Relaxed surfaces of Ni3Mg4O8 (I4/mmm)

Miller indices refer to the conventional cell with roughly a = 5.8 Å, c = 8.3 Å. A slab's termination, or an adsorbate's site, needn't be the most stable one. Unless it was free, the lattice is the bulk crystal's, which may come from another functional.

A (110) slab (12 Mg, 9 Ni and 24 O atoms), relaxed in r2SCAN with the first 15 atoms held:
45
Lattice="5.8662 0 0 -0.0042 5.8662 0 0 0 24.8797" pbc="T T F"
Ni 0 0 11.307
Mg 2.933 0 11.307
O 1.329 1.33 11.307
O 4.525 1.34 11.307
Mg -0.002 2.933 11.307
O 1.337 4.526 11.307
O 4.533 4.536 11.307
O 0 0 13.186
O 2.933 0 13.38
Ni 1.465 1.467 13.38
Mg 4.399 1.467 13.38
O -0.002 2.933 13.38
Mg 1.463 4.4 13.38
Ni 4.396 4.4 13.38
O 2.931 2.933 13.573
Mg 2.932 0 7.148
Mg -0.003 2.932 7.148
O 1.621 1.622 7.188
O 4.241 1.622 7.169
O 1.619 4.242 7.169
O 4.24 4.243 7.189
Ni 2.93 2.933 7.271
O 2.93 2.932 9.086
Mg 4.422 1.443 9.221
Ni 1.464 1.465 9.223
O 5.863 2.933 9.239
Mg 1.439 4.423 9.221
Ni 4.398 4.401 9.224
O 2.929 5.866 9.239
O 0 0 9.43
O 1.605 1.606 15.443
O 4.27 1.595 15.443
O 1.592 4.271 15.443
O 4.257 4.26 15.443
Mg 2.933 0 15.455
Mg -0.002 2.933 15.455
Ni 2.931 2.933 15.462
O 2.931 2.933 17.373
O 2.933 0 17.518
Ni 1.405 1.406 17.455
Mg 4.442 1.423 17.494
O -0.002 2.933 17.518
Mg 1.42 4.443 17.494
Ni 4.456 4.46 17.455
O 0 0 17.769

A (101) slab (24 Mg, 18 Ni and 48 O atoms), relaxed in r2SCAN:
90
Lattice="5.8641 0 0 0 10.1617 0 0 0 28.6874" pbc="T T F"
Mg 1.499 0.926 7.479
Mg 1.6 5.841 7.483
Ni 5.68 8.456 7.482
O 0.105 6.811 8.214
O 1.29 9.364 8.339
O 0.039 1.579 8.478
O 2.894 1.621 8.453
O 1.56 4.296 8.522
O 4.326 4.371 8.547
O 2.927 6.692 8.501
O 4.479 9.383 8.49
Mg 4.38 2.553 9.348
Ni 5.838 0.022 9.541
Ni 5.831 5.054 9.54
Ni 2.969 0.026 9.563
Mg 1.503 2.586 9.593
Ni 2.968 5.072 9.558
Mg 4.367 7.549 9.574
Mg 1.489 7.618 9.627
O 1.32 0.742 10.629
O 4.56 0.774 10.629
O 5.853 8.607 10.612
O 2.953 3.542 10.656
O 1.578 5.864 10.659
O 4.264 5.859 10.669
O 2.933 8.502 10.749
O 0.008 3.378 10.767
Ni 5.856 1.705 11.939
Mg 4.401 4.21 11.934
Mg 1.462 4.254 11.943
Ni 2.924 6.765 11.96
Mg 1.463 9.321 11.96
Mg 4.4 9.307 11.956
O 5.86 10.159 13.138
O 2.93 5.076 13.151
O 2.932 10.021 13.246
O 1.327 2.618 13.257
O 4.532 2.612 13.263
O 5.859 4.927 13.258
O 1.598 7.703 13.256
O 4.259 7.699 13.256
Mg 1.464 0.846 14.342
Mg 4.396 0.841 14.345
Ni 2.929 3.385 14.338
Ni 5.862 3.381 14.345
Mg 1.463 5.927 14.348
Mg 4.395 5.922 14.34
Ni 2.93 8.467 14.343
Ni 5.861 8.464 14.349
O 0 1.828 15.442
O 4.53 4.146 15.432
O 1.327 4.15 15.431
O 2.927 6.922 15.429
O 1.6 9.237 15.425
O 4.259 9.231 15.43
O 2.928 1.69 15.549
O 5.862 6.773 15.536
Mg 1.468 2.542 16.731
Mg 4.395 2.528 16.728
Ni 5.857 5.084 16.728
Mg 4.394 7.595 16.745
Ni 2.924 10.143 16.748
Mg 1.469 7.639 16.754
O 0.001 3.347 17.939
O 2.94 8.471 17.92
O 1.332 5.99 18.019
O 4.51 5.985 18.028
O 0.021 8.307 18.032
O 1.628 0.913 18.058
O 4.252 0.945 18.059
O 2.921 3.242 18.075
Ni 0.037 1.661 19.125
Ni 2.906 1.666 19.146
Mg 4.421 4.231 19.06
Mg 1.435 4.3 19.114
Ni 0.036 6.777 19.13
Ni 2.899 6.795 19.147
Mg 4.435 9.263 19.094
Mg 1.448 9.296 19.34
O 1.394 7.478 20.14
O 2.971 0.108 20.21
O 5.826 0.066 20.234
O 1.547 2.466 20.197
O 5.859 5.157 20.187
O 4.492 7.553 20.166
O 4.222 2.484 20.348
O 3.037 5.038 20.473
Mg 4.431 0.761 21.209
Ni 2.748 3.393 21.206
Mg 4.532 6.008 21.204

A (001) slab (12 Mg, 9 Ni and 24 O atoms), relaxed in r2SCAN with the first 15 atoms held:
45
Lattice="5.8641 0 0 0 5.8641 0 0 0 24.8726" pbc="T T F"
Ni 2.932 0 11.309
O 1.603 1.603 11.309
O 4.261 1.603 11.309
Ni 0 2.932 11.309
Ni 2.932 2.932 11.309
O 1.603 4.261 11.309
O 4.261 4.261 11.309
O 2.932 2.932 13.205
O 2.932 0 13.384
Mg 1.466 1.466 13.384
Mg 4.398 1.466 13.384
O 0 2.932 13.384
Mg 1.466 4.398 13.384
Mg 4.398 4.398 13.384
O 0 0 13.563
Ni 2.932 0 7.162
O 1.303 1.303 7.186
O 4.561 1.303 7.186
Ni 0 2.932 7.162
O 1.303 4.561 7.186
O 4.561 4.561 7.186
Ni 0 0 7.272
O 0 0 9.101
O 2.932 0 9.242
Mg 1.48 1.48 9.223
Mg 4.384 1.48 9.223
O 0 2.932 9.242
Mg 1.48 4.384 9.223
Mg 4.384 4.384 9.223
O 2.932 2.932 9.424
O 1.326 1.326 15.447
O 4.538 1.326 15.447
O 1.326 4.538 15.447
O 4.538 4.538 15.447
Ni 0 0 15.465
Ni 2.932 0 15.465
Ni 0 2.932 15.465
O 0 0 17.418
O 2.932 0 17.54
Mg 1.516 1.516 17.472
Mg 4.348 1.516 17.472
O 0 2.932 17.54
Mg 1.516 4.348 17.472
Mg 4.348 4.348 17.472
O 2.932 2.932 17.765

A (114) slab (24 Mg, 18 Ni and 48 O atoms, net moment 1 μB), relaxed in r2SCAN with the first 32 atoms held:
90
Lattice="8.2931 0 0 4.1465 9.2732 0 0 0 24.7714" pbc="T T F"
O 8.293 4.717 10.19
O 4.147 7.592 10.871
O 2.073 2.783 10.957
Mg 4.147 2.783 10.957
O 6.22 2.783 10.957
Mg 8.293 2.783 10.957
O 8.293 7.246 11.044
Ni 6.22 7.419 10.957
Ni 10.366 7.419 10.957
O 8.293 0.848 11.725
Mg 2.073 0.928 11.885
Mg 6.22 0.928 11.885
O 6.413 5.565 11.885
Ni 8.293 5.565 11.885
O 10.173 5.565 11.885
O 4.147 1.008 12.045
O 8.293 3.884 12.726
Ni 2.073 3.711 12.813
Ni 6.22 3.711 12.813
Mg 4.147 8.348 12.813
O 6.22 8.348 12.813
Mg 8.293 8.348 12.813
O 10.366 8.348 12.813
O 4.147 3.538 12.899
O 8.293 6.413 13.581
O 2.267 1.857 13.741
Ni 4.147 1.857 13.741
O 6.026 1.857 13.741
Mg 6.22 6.493 13.741
Mg 10.366 6.493 13.741
O 4.147 6.573 13.901
O 4.147 0.176 14.582
O 8.121 5.508 7.196
O 2.041 0.863 7.264
O 6.236 0.862 7.275
O 4.421 5.371 7.32
Mg 4.139 0.818 7.39
Mg 8.286 0.892 7.356
Ni 9.889 5.208 7.402
Ni 6.326 5.299 7.418
O 8.284 8.296 8.097
O 2.338 3.716 8.186
Ni 4.197 3.771 8.228
Mg 10.273 8.394 8.246
O 6.041 3.658 8.283
O 4.142 8.395 8.326
Mg 6.298 8.413 8.261
Ni 6.224 1.847 9.048
Ni 2.069 1.879 9.017
O 4.14 2.051 8.975
O 10.342 6.447 8.96
Mg 4.138 6.486 9.037
O 6.221 6.497 9.075
Mg 8.265 6.555 9.052
O 8.293 1.69 9.198
O 4.154 4.63 9.973
Ni 4.147 9.269 10.042
Mg 2.091 4.633 10.063
Mg 6.213 4.639 10.1
O 6.017 9.269 10.065
O 10.565 9.258 10.061
O 6.226 4.637 14.649
Mg 8.293 4.631 14.636
O 10.36 4.637 14.65
Ni 2.073 0.019 14.656
Ni 6.219 0.02 14.657
Mg 4.147 4.629 14.657
O 4.146 9.065 14.733
O 4.147 2.707 15.454
Ni 4.146 7.398 15.649
Mg 2.084 2.777 15.692
Mg 6.209 2.779 15.696
O 6.018 7.352 15.663
O 10.566 7.351 15.663
O 8.294 2.812 15.792
Mg 8.293 0.873 16.412
O 4.145 5.706 16.421
O 2.056 0.921 16.468
Mg 4.146 0.922 16.51
O 6.236 0.922 16.468
Ni 6.226 5.576 16.47
O 8.287 5.614 16.472
Ni 10.366 5.573 16.471
Ni 8.297 3.942 17.29
O 4.146 8.319 17.321
O 1.806 3.983 17.35
O 6.494 3.985 17.356
Mg 6.374 8.428 17.356
Mg 10.211 8.429 17.356
O 8.293 8.633 17.68

A (114) slab (24 Mg, 18 Ni and 48 O atoms, net moment 0.1 μB), relaxed in r2SCAN with the first 32 atoms held:
90
Lattice="8.2931 0 0 4.1465 9.2732 0 0 0 24.7714" pbc="T T F"
O 8.293 4.717 10.19
O 4.147 7.592 10.871
O 2.073 2.783 10.957
Mg 4.147 2.783 10.957
O 6.22 2.783 10.957
Mg 8.293 2.783 10.957
O 8.293 7.246 11.044
Ni 6.22 7.419 10.957
Ni 10.366 7.419 10.957
O 8.293 0.848 11.725
Mg 2.073 0.928 11.885
Mg 6.22 0.928 11.885
O 6.413 5.565 11.885
Ni 8.293 5.565 11.885
O 10.173 5.565 11.885
O 4.147 1.008 12.045
O 8.293 3.884 12.726
Ni 2.073 3.711 12.813
Ni 6.22 3.711 12.813
Mg 4.147 8.348 12.813
O 6.22 8.348 12.813
Mg 8.293 8.348 12.813
O 10.366 8.348 12.813
O 4.147 3.538 12.899
O 8.293 6.413 13.581
O 2.267 1.857 13.741
Ni 4.147 1.857 13.741
O 6.026 1.857 13.741
Mg 6.22 6.493 13.741
Mg 10.366 6.493 13.741
O 4.147 6.573 13.901
O 4.147 0.176 14.582
O 8.133 5.526 7.183
O 2.042 0.868 7.271
O 6.237 0.864 7.279
O 4.406 5.362 7.323
Mg 4.14 0.821 7.395
Mg 8.286 0.893 7.358
Ni 9.89 5.205 7.405
Ni 6.329 5.306 7.407
O 8.284 8.301 8.101
O 2.337 3.714 8.195
Ni 4.195 3.773 8.234
Mg 10.273 8.392 8.249
O 6.036 3.664 8.282
O 4.142 8.396 8.325
Mg 6.299 8.412 8.264
Ni 2.07 1.882 9.019
Ni 6.224 1.852 9.045
O 4.139 2.05 8.98
O 10.343 6.45 8.968
Mg 4.139 6.485 9.033
Mg 8.265 6.554 9.047
O 6.221 6.499 9.074
O 8.294 1.691 9.199
O 4.153 4.628 9.975
Ni 4.147 9.269 10.042
Mg 2.089 4.636 10.064
Mg 6.216 4.641 10.093
O 6.017 9.272 10.065
O 10.566 9.259 10.061
Mg 4.144 4.624 14.644
O 6.216 4.626 14.622
Mg 8.289 4.636 14.645
Ni 2.078 0.028 14.651
Ni 6.224 0.012 14.662
O 10.356 4.644 14.671
O 4.152 9.065 14.734
O 4.138 2.707 15.454
Ni 4.165 7.4 15.645
Mg 2.068 2.785 15.72
Mg 6.201 2.769 15.676
O 6.037 7.343 15.657
O 10.589 7.355 15.667
O 8.275 2.816 15.793
Mg 8.296 0.876 16.416
O 4.236 5.701 16.406
O 2.059 0.916 16.465
Mg 4.148 0.923 16.511
O 6.239 0.923 16.471
Ni 10.455 5.544 16.512
Ni 6.195 5.58 16.458
O 8.079 5.623 16.483
O 6.397 4.004 17.32
Ni 8.232 3.964 17.289
O 4.164 8.314 17.318
O 10.018 3.969 17.394
Mg 6.387 8.422 17.356
Mg 10.215 8.427 17.351
O 8.301 8.635 17.681
